Relaxed point defects in Ca3GeO (Pnma)

Each is one defect in a periodic cell, named by the atoms that it adds and removes. Nearby atoms may have rearranged, and its site needn't be the most stable one. Unless it was free, the lattice is the bulk crystal's, which may come from another functional.

Mn in place of one Ca atom (Ca47Ge16MnO16, charge +1, atomic moments summing to 4.1 μB), relaxed in HSE06:
80
Lattice="-13.2972 0 0 -6.6486 -9.413 6.6692 -6.6486 9.413 6.6692" pbc="T T T"
O -6.669 -0.005 0.02
O -0.009 -0.007 0.004
Ca -1.739 -0.184 1.591
Ca -8.369 -0.271 1.697
Ca -5.036 -0.105 1.7
Ca -11.733 -0.081 1.797
Ca -9.838 2.364 3.091
Ca -3.287 2.334 3.173
Ge -13.37 -2.408 3.254
O -3.321 -0.012 3.325
O -16.607 4.687 3.345
O -9.992 -4.7 3.351
Ge -6.659 -2.347 3.359
O -10.043 0.029 3.402
Ge -13.236 2.31 3.377
Ge -6.641 2.341 3.361
Ca -16.656 -2.361 3.515
Ca -10.223 -2.304 3.683
Ca -14.839 0.083 4.914
Ca -8.256 4.625 4.932
Ca -11.599 -5.034 5.037
Ca -18.248 -4.876 5.036
Ca -14.908 -4.79 4.951
Ca -8.291 -4.771 4.984
Ca -18.271 0.14 5.014
Mn -11.619 0.689 5.011
Ca -18.247 4.538 5.037
Ca -11.599 4.484 5.036
Ca -14.937 4.605 5.001
Ca -8.407 0.065 5.068
Ca -13.049 -2.303 6.309
Ca -13.211 7.061 6.441
Ca -6.596 -2.362 6.5
Ca -6.586 7.053 6.509
Ge -16.63 -2.345 6.642
O -13.227 0.027 6.603
Ge -16.609 2.342 6.649
Ge -10.015 2.302 6.634
Ge -16.619 -7.057 6.661
Ge -9.944 -7.083 6.694
O -19.934 -4.724 6.682
O -13.275 -4.699 6.652
Ge -9.912 -2.408 6.737
O -19.946 -0.013 6.68
O -13.311 4.71 6.683
O -6.66 4.686 6.659
Ge -9.998 7.038 6.661
Ge -16.655 7.071 6.661
Ca -19.982 -7.074 6.832
Ca -19.996 2.334 6.819
Ca -13.422 -7.066 6.93
Ca -13.419 2.362 6.922
Ca -11.556 -0.098 8.229
Ca -21.604 -4.564 8.338
Ca -14.959 -4.399 8.271
Ca -14.922 -0.272 8.283
Ca -18.255 -0.088 8.331
Ca -8.38 4.851 8.267
Ca -15.023 5.011 8.335
Ca -18.282 -4.618 8.358
Ca -11.647 -4.598 8.355
Ca -21.55 -0.185 8.392
Ca -18.338 4.792 8.386
Ca -11.702 4.812 8.387
Ca -16.485 2.347 9.754
Ca -9.946 2.339 9.831
O -16.603 -4.702 9.991
Ge -19.932 -2.377 10.003
Ge -13.273 -2.343 10.007
O -23.257 -0.007 10.001
O -16.597 -0.005 9.986
Ge -19.955 2.332 9.983
Ge -13.281 2.357 10.021
O -9.982 4.689 9.991
Ca -23.315 -2.36 10.178
Ca -16.712 -2.352 10.222
Ca -14.923 0.089 11.624
Ca -24.919 0.137 11.682
Ca -21.614 0.105 11.695
Ca -18.27 0.227 11.684
